Relaxed structures: Cc Cu2GeSe3(010) on Fm-3m CdF2(110)

1 cell of Cu2GeSe3(010) on 2 of CdF2(110), with [001] along [1-1-2]; the film is strained by −2.4% and −3.3% in the plane and +2.4% along its normal. The learned potential PET-MAD placed the film on the substrate, for up to three pairs of terminations. DFT then relaxed up to 6 Å on each side of the interface, with the rest of the substrate held and the rest of the film rigid, and the same atoms of each slab alone.

The interface (20 Cd, 16 Cu, 40 F, 8 Ge and 24 Se atoms), relaxed in r2SCAN+rVV10:
108
Lattice="3.8031 5.3784 0 -3.8031 5.3784 0 0 0 56" pbc="T T F"
F 0.003 1.417 7.057
F -0.002 3.964 7.05
F 0.003 6.795 7.057
F -0.002 9.342 7.05
Cd -1.9 2.69 7.247
Cd 1.903 2.69 7.247
Cd -0.001 5.378 8.898
Cd 3.802 5.378 8.898
F -1.903 4.059 9.033
F 1.9 4.059 9.033
F -1.901 6.697 9.03
F 1.902 6.697 9.03
F -0.001 1.342 10.878
Cd 1.901 2.689 10.914
F -0.002 4.034 10.878
F -0.001 6.721 10.878
Cd 1.901 8.067 10.914
F -0.002 9.412 10.878
Cd 0 0 12.779
F -1.902 4.034 12.779
F 1.902 4.034 12.779
Cd 0 5.378 12.779
F -1.902 6.723 12.779
F 1.902 6.723 12.779
F 0 1.345 14.681
Cd -1.902 2.689 14.681
Cd 1.902 2.689 14.681
F 0 4.034 14.681
F 0 6.723 14.681
F 0 9.412 14.681
Cd 0 0 16.582
F -1.902 4.034 16.582
F 1.902 4.034 16.582
Cd 0 5.378 16.582
F -1.902 6.723 16.582
F 1.902 6.723 16.582
F 0 1.345 18.484
Cd -1.902 2.689 18.484
Cd 1.902 2.689 18.484
F 0 4.034 18.484
F 0 6.723 18.484
F 0 9.412 18.484
F 1.9 6.684 20.303
F -1.903 4.04 20.36
Cd -3.795 5.375 20.372
Cd -0.01 5.375 20.37
F -1.902 6.724 20.361
F 1.903 4.021 20.502
F -0.032 1.39 22.16
F 0.027 6.768 22.163
Cd 1.899 8.054 22.164
F -0.117 4.06 22.412
Cd -1.904 8.05 22.364
F 0.116 9.439 22.423
F -1.909 6.325 23.824
F 1.905 6.877 24.022
Cd 0.115 5.468 24.136
Cd 3.682 5.472 24.15
F 1.897 4.061 24.23
F -1.875 3.999 25.206
Se -0.056 6.9 26.409
Se 0.023 1.476 26.475
Ge -1.908 2.823 26.601
Cu 1.884 2.721 27.037
Se -1.888 4.217 28.5
Cu -0.093 5.748 28.47
Cu 0.061 0.3 28.553
Se 1.867 4.407 28.593
Se -0.035 1.643 30.521
Cu -1.994 2.997 30.528
Ge 1.993 3.015 30.498
Se -0.021 6.892 30.531
Ge 0.088 0.308 32.593
Se -1.91 4.212 32.561
Se 1.858 4.343 32.55
Cu -0.096 5.718 32.578
Se -0.001 1.621 34.547
Cu 1.902 3.004 34.515
Cu -1.901 3.005 34.603
Se 0.002 6.998 34.569
Cu -0.097 0.342 36.54
Ge 0.088 5.685 36.523
Se 1.894 4.21 36.557
Se -1.948 4.346 36.566
Se -0.008 1.522 38.592
Ge -1.814 2.997 38.624
Cu 1.806 3.029 38.61
Se -0.044 7.032 38.582
Cu 0 5.693 40.546
Cu 0.001 0.316 40.634
Se -1.902 4.31 40.579
Se 1.903 4.309 40.6
Se -0.046 1.657 42.597
Cu -1.999 3.031 42.571
Ge 1.99 2.996 42.554
Se -0.008 6.9 42.588
Se -1.934 4.204 44.637
Se 1.866 4.322 44.628
Cu -0.102 5.697 44.612
Ge 0.08 0.332 44.654
Se -0.024 1.658 46.581
Se 0.027 6.978 46.616
Cu 1.935 3.06 46.71
Cu -1.929 3.165 46.804
Cu -0.023 10.509 47.926
Ge -0.051 5.178 48.099
Se 1.865 4.157 48.854
Se -1.943 4.212 48.966

The strained slab of Cc Cu2GeSe3(010) alone (16 Cu, 8 Ge and 24 Se atoms), relaxed in r2SCAN+rVV10:
48
Lattice="3.8031 5.3784 0 -3.8031 5.3784 0 0 0 35.84" pbc="T T F"
Se -0.098 6.882 6.504
Se -0.074 1.399 6.661
Cu -1.975 7.777 7.54
Ge 1.804 7.767 7.475
Cu 0.041 5.848 8.645
Cu 0.031 0.3 8.788
Se -1.845 4.271 8.867
Se 1.88 4.291 8.91
Ge 1.981 2.975 10.845
Se -0.026 6.848 10.846
Se -0.044 1.594 10.857
Cu -2 2.985 10.861
Ge 0.079 0.27 12.938
Se -1.919 4.173 12.906
Se 1.849 4.305 12.895
Cu -0.105 5.68 12.924
Se -0.01 1.583 14.892
Cu -1.91 2.967 14.948
Cu 1.893 2.966 14.86
Se -0.007 6.96 14.914
Cu -0.107 0.304 16.885
Se 1.885 4.172 16.902
Se -1.957 4.308 16.911
Ge 0.079 5.647 16.868
Se -0.017 1.484 18.937
Se -0.053 6.994 18.927
Ge -1.823 2.959 18.969
Cu 1.796 2.99 18.955
Se -1.912 4.272 20.924
Se 1.894 4.271 20.945
Cu -0.009 5.655 20.891
Cu -0.009 0.278 20.979
Se -0.056 1.619 22.942
Cu -2.008 2.993 22.916
Ge 1.981 2.958 22.899
Se -0.017 6.862 22.933
Ge 0.07 0.294 24.999
Se -1.943 4.166 24.982
Se 1.857 4.284 24.973
Cu -0.112 5.659 24.957
Se -0.033 1.62 26.926
Se 0.018 6.939 26.961
Cu 1.926 3.022 27.055
Cu -1.938 3.127 27.149
Cu -0.032 10.471 28.271
Ge -0.06 5.139 28.444
Se 1.856 4.119 29.199
Se -1.952 4.174 29.311
